Relaxed structures: Cmcm Hf3AlN(021) on P3221 SiO2(10-10)

3 cells of Hf3AlN(021) on 4 of SiO2(10-10), with [100] along [1-210]; the film is strained by +2.6% and −1.4% in the plane and −0.1% along its normal. The learned potential PET-MAD placed the film on the substrate, for up to three pairs of terminations. DFT then relaxed up to 6 Å on each side of the interface, with the rest of the substrate held and the rest of the film rigid, and the same atoms of each slab alone.

The interface (18 Al, 54 Hf, 18 N, 120 O and 60 Si atoms), relaxed in r2SCAN+rVV10:
270
Lattice="-9.748 0 0 -4.874 -10.7655 0 0 0 50.4" pbc="T T F"
O -10.149 -6.26 7.616
O -5.275 -6.26 7.616
O -5.275 -0.878 7.616
O -0.401 -0.878 7.616
Si -9.779 -7.012 8.867
Si -4.905 -7.012 8.867
Si -9.779 -1.629 8.867
Si -4.905 -1.629 8.867
O -10.487 -8.347 9.409
O -5.613 -8.347 9.409
O -10.487 -2.964 9.409
O -5.613 -2.964 9.409
O -8.673 -6.57 9.963
O -3.799 -6.57 9.963
O -8.673 -1.187 9.963
O -3.799 -1.187 9.963
O -12.494 -9.588 10.553
O -7.62 -9.588 10.553
O -7.62 -4.205 10.553
O -2.746 -4.205 10.553
Si -11.027 -8.972 10.798
Si -6.153 -8.972 10.798
Si -11.027 -3.589 10.798
Si -6.153 -3.589 10.798
Si -8.588 -5.385 11.074
Si -3.714 -5.385 11.074
Si -8.588 -0.003 11.074
Si -3.714 -0.003 11.074
O -10.067 -10.167 11.305
O -5.193 -10.167 11.305
O -10.067 -4.784 11.305
O -5.193 -4.784 11.305
O -11.06 -7.793 11.901
O -6.186 -7.793 11.901
O -6.186 -2.411 11.901
O -1.312 -2.411 11.901
O -8.052 -6.005 12.458
O -3.178 -6.005 12.458
O -8.052 -0.623 12.458
O -3.178 -0.623 12.458
Si -12.003 -7.187 13.061
Si -7.129 -7.187 13.061
Si -7.129 -1.804 13.061
Si -2.255 -1.804 13.061
O -12.946 -8.37 13.625
O -8.072 -8.37 13.625
O -8.072 -2.987 13.625
O -3.198 -2.987 13.625
O -11.078 -6.573 14.226
O -6.204 -6.573 14.226
O -6.204 -1.19 14.226
O -1.33 -1.19 14.226
O -10.093 -9.575 14.794
O -5.219 -9.575 14.794
O -10.093 -4.193 14.794
O -5.219 -4.193 14.794
Si -13.49 -8.971 15.02
Si -8.616 -8.971 15.02
Si -8.616 -3.588 15.02
Si -3.742 -3.588 15.02
Si -11.053 -5.383 15.32
Si -6.179 -5.383 15.32
Si -6.179 0 15.32
Si -1.305 0 15.32
O -12.53 -10.161 15.546
O -7.656 -10.161 15.546
O -7.656 -4.779 15.546
O -2.782 -4.779 15.546
O -8.641 -7.781 16.114
O -3.767 -7.781 16.114
O -8.641 -2.398 16.114
O -3.767 -2.398 16.114
O -10.51 -5.987 16.712
O -5.636 -5.987 16.712
O -5.636 -0.604 16.712
O -0.762 -0.604 16.712
Si -9.575 -7.177 17.281
Si -4.701 -7.177 17.281
Si -9.575 -1.794 17.281
Si -4.701 -1.794 17.281
O -10.51 -8.367 17.849
O -5.636 -8.367 17.849
O -10.51 -2.984 17.849
O -5.636 -2.984 17.849
O -8.641 -6.573 18.447
O -3.767 -6.573 18.447
O -8.641 -1.19 18.447
O -3.767 -1.19 18.447
O -12.53 -9.575 19.015
O -7.656 -9.575 19.015
O -7.656 -4.193 19.015
O -2.782 -4.193 19.015
Si -11.053 -8.971 19.241
Si -6.179 -8.971 19.241
Si -11.053 -3.588 19.241
Si -6.179 -3.588 19.241
Si -8.616 -5.383 19.541
Si -3.742 -5.383 19.541
Si -8.616 0 19.541
Si -3.742 0 19.541
O -10.093 -10.161 19.767
O -5.219 -10.161 19.767
O -10.093 -4.779 19.767
O -5.219 -4.779 19.767
O -11.078 -7.781 20.335
O -6.204 -7.781 20.335
O -6.204 -2.398 20.335
O -1.33 -2.398 20.335
O -8.073 -5.987 20.933
O -3.199 -5.987 20.933
O -8.073 -0.604 20.933
O -3.199 -0.604 20.933
Si -12.012 -7.177 21.502
Si -7.138 -7.177 21.502
Si -7.138 -1.794 21.502
Si -2.264 -1.794 21.502
O -12.947 -8.367 22.07
O -8.073 -8.367 22.07
O -8.073 -2.984 22.07
O -3.199 -2.984 22.07
O -11.078 -6.573 22.668
O -6.204 -6.573 22.668
O -6.204 -1.19 22.668
O -1.33 -1.19 22.668
O -10.093 -9.575 23.236
O -5.219 -9.575 23.236
O -10.093 -4.193 23.236
O -5.219 -4.193 23.236
Si -13.49 -8.971 23.462
Si -8.616 -8.971 23.462
Si -8.616 -3.588 23.462
Si -3.742 -3.588 23.462
Si -11.048 -5.36 23.741
Si -6.164 -5.39 23.764
Si -6.178 0.001 23.757
Si -1.29 -0.011 23.772
O -12.53 -10.169 23.98
O -7.644 -10.158 24.002
O -7.645 -4.785 23.968
O -2.781 -4.78 23.981
O -8.634 -7.771 24.561
O -3.802 -7.825 24.583
O -3.844 -2.433 24.567
O -8.703 -2.516 24.687
O -5.595 -6.003 25.139
O -10.331 -5.75 25.119
O -0.715 -0.663 25.132
O -5.625 -0.599 25.151
Si -4.762 -7.247 25.746
Si -9.434 -6.944 25.694
Si -4.841 -1.896 25.705
Si -9.607 -1.836 25.852
O -5.863 -8.387 26.206
O -10.617 -7.857 26.304
O -5.921 -2.952 26.272
O -10.582 -2.905 26.604
O -8.437 -6.452 26.868
O -3.883 -1.545 26.944
O -3.828 -6.95 27.012
O -8.638 -1.149 26.973
O -6.826 -10.621 27.34
O -11.906 -9.802 27.256
O -9.205 -9.732 27.327
O -2.831 -4.616 27.347
Si -6.024 -9.243 27.547
Si -10.587 -8.924 27.46
O -5.355 -5.112 27.736
Si -6.152 -3.726 27.678
O -7.741 -4.08 27.777
Si -11.241 -3.83 27.766
Si -3.457 -0.26 27.776
Si -13.019 -10.752 27.97
O -4.526 -9.633 28.148
Si -3.84 -5.723 28.136
Si -8.542 -5.471 28.199
O -10.155 -5.007 28.239
O -6.738 -8.513 28.865
O -10.469 -8.266 28.994
O -5.634 -2.873 28.991
O -1.895 -2.974 29.109
N -3.712 -0.455 29.448
N -7.337 -0.411 29.434
N -0.485 -0.522 29.955
Hf -5.374 -9.275 30.332
Hf -11.852 -9.192 30.343
Hf -8.632 -9.223 30.254
Hf -5.495 -1.239 30.417
Hf -10.259 -6.44 30.523
Al -5.305 -4.057 30.471
Al -2.211 -4.138 30.557
Hf -2.15 -1.365 30.597
Hf -7.014 -6.432 30.659
Al -8.601 -4.106 30.74
Hf -3.755 -6.432 30.853
Hf -8.647 -1.191 30.912
N -8.645 -7.508 31.65
N -11.84 -7.521 31.76
N -5.392 -7.544 31.757
Hf -6.959 -3.282 32.732
Hf -3.775 -3.302 32.696
Hf -13.499 -8.748 32.822
Hf -10.217 -8.682 32.801
Hf -7.032 -8.688 32.792
Hf -10.271 -3.3 32.753
Al -3.789 -0.364 32.878
Al -6.908 -0.326 32.952
Al -0.576 -0.293 33.026
Hf -11.842 -5.937 33.343
Hf -8.627 -5.917 33.295
Hf -5.409 -5.934 33.366
N -8.616 -3.767 34.169
N -5.368 -3.763 34.169
N -2.155 -3.765 34.157
Hf -8.629 -1.608 34.94
Hf -5.38 -1.608 34.94
Hf -2.131 -1.608 34.94
Al -10.254 -7.224 35.293
Al -7.005 -7.224 35.293
Al -3.755 -7.224 35.293
Hf -11.879 -9.602 35.486
Hf -8.629 -9.602 35.486
Hf -5.38 -9.602 35.486
Hf -10.254 -4.27 35.554
Hf -7.004 -4.27 35.554
Hf -3.755 -4.27 35.554
N -13.503 -10.704 36.521
N -10.254 -10.704 36.521
N -7.005 -10.704 36.521
Hf -11.879 -6.377 37.486
Hf -8.629 -6.377 37.486
Hf -5.38 -6.377 37.486
Hf -7.005 -1.043 37.554
Hf -3.755 -1.043 37.554
Hf -0.506 -1.043 37.554
Al -8.629 -3.422 37.747
Al -5.38 -3.422 37.747
Al -2.13 -3.422 37.747
Hf -13.502 -9.036 38.117
Hf -10.252 -9.036 38.117
Hf -7.003 -9.036 38.117
N -10.253 -6.883 38.915
N -7.004 -6.883 38.915
N -3.754 -6.883 38.915
Hf -10.253 -4.738 39.733
Hf -7.003 -4.738 39.733
Hf -3.754 -4.738 39.733
Al -11.875 -10.362 40.077
Al -8.626 -10.362 40.077
Al -5.377 -10.362 40.077
Hf -8.631 -1.973 40.168
Hf -5.382 -1.973 40.168
Hf -2.132 -1.973 40.168
Hf -11.878 -7.403 40.356
Hf -8.628 -7.403 40.356
Hf -5.379 -7.403 40.356
N -10.255 -3.018 41.214
N -7.006 -3.018 41.214
N -3.757 -3.018 41.214
Hf -13.503 -9.49 42.23
Hf -10.254 -9.49 42.23
Hf -7.004 -9.49 42.23
Hf -8.63 -4.035 42.341
Hf -5.38 -4.035 42.341
Hf -2.131 -4.035 42.341
Al -10.253 -6.441 42.585
Al -7.003 -6.441 42.585
Al -3.754 -6.441 42.585
Hf -10.255 -1.353 42.737
Hf -7.006 -1.353 42.737
Hf -3.756 -1.353 42.737

The strained slab of Cmcm Hf3AlN(021) alone (18 Al, 54 Hf and 18 N atoms), relaxed in r2SCAN+rVV10:
90
Lattice="-9.748 0 0 -4.874 -10.7655 0 0 0 26.88" pbc="T T F"
N -7.001 -0.328 6.925
N -3.752 -0.328 6.925
N -0.503 -0.328 6.925
Hf -11.876 -9.137 7.437
Hf -8.627 -9.137 7.437
Hf -5.378 -9.137 7.438
Al -8.624 -4.155 7.694
Al -5.375 -4.155 7.694
Al -2.125 -4.155 7.694
Hf -8.627 -1.097 7.87
Hf -5.377 -1.097 7.87
Hf -2.128 -1.097 7.87
Hf -10.25 -6.48 8.006
Hf -7 -6.48 8.006
Hf -3.751 -6.48 8.006
N -11.874 -7.546 9.032
N -8.625 -7.546 9.032
N -5.376 -7.546 9.032
Hf -10.247 -3.289 9.903
Hf -6.998 -3.289 9.903
Hf -3.748 -3.29 9.903
Hf -13.5 -8.7 10.04
Hf -10.251 -8.7 10.04
Hf -7.002 -8.7 10.04
Al -7 -0.307 10.2
Al -3.751 -0.307 10.2
Al -0.501 -0.307 10.2
Hf -11.874 -5.907 10.583
Hf -8.624 -5.907 10.583
Hf -5.375 -5.907 10.583
N -8.624 -3.734 11.345
N -5.375 -3.734 11.345
N -2.125 -3.734 11.345
Hf -8.625 -1.6 12.166
Hf -5.375 -1.6 12.166
Hf -2.126 -1.6 12.166
Al -10.249 -7.216 12.519
Al -7 -7.216 12.519
Al -3.751 -7.216 12.519
Hf -11.874 -9.595 12.712
Hf -8.625 -9.595 12.712
Hf -5.375 -9.595 12.712
Hf -10.249 -4.263 12.78
Hf -7 -4.263 12.78
Hf -3.75 -4.263 12.78
N -13.499 -10.697 13.746
N -10.249 -10.697 13.746
N -7 -10.697 13.746
Hf -11.874 -6.369 14.712
Hf -8.625 -6.369 14.712
Hf -5.375 -6.369 14.712
Hf -7 -1.035 14.78
Hf -3.751 -1.035 14.78
Hf -0.501 -1.035 14.78
Al -8.624 -3.414 14.973
Al -5.375 -3.414 14.973
Al -2.126 -3.414 14.973
Hf -13.497 -9.028 15.343
Hf -10.248 -9.028 15.343
Hf -6.999 -9.028 15.343
N -10.248 -6.875 16.14
N -6.999 -6.875 16.14
N -3.75 -6.875 16.14
Hf -10.248 -4.731 16.959
Hf -6.999 -4.731 16.959
Hf -3.749 -4.731 16.959
Al -11.871 -10.354 17.303
Al -8.621 -10.354 17.303
Al -5.372 -10.354 17.303
Hf -8.627 -1.965 17.394
Hf -5.377 -1.965 17.394
Hf -2.128 -1.965 17.394
Hf -11.873 -7.396 17.582
Hf -8.624 -7.396 17.582
Hf -5.374 -7.396 17.582
N -10.251 -3.01 18.44
N -7.001 -3.01 18.44
N -3.752 -3.01 18.44
Hf -13.498 -9.482 19.456
Hf -10.249 -9.482 19.456
Hf -7 -9.482 19.456
Hf -8.625 -4.027 19.567
Hf -5.376 -4.027 19.567
Hf -2.126 -4.027 19.567
Al -10.248 -6.433 19.811
Al -6.999 -6.433 19.811
Al -3.75 -6.433 19.811
Hf -10.251 -1.345 19.963
Hf -7.001 -1.345 19.963
Hf -3.752 -1.345 19.963
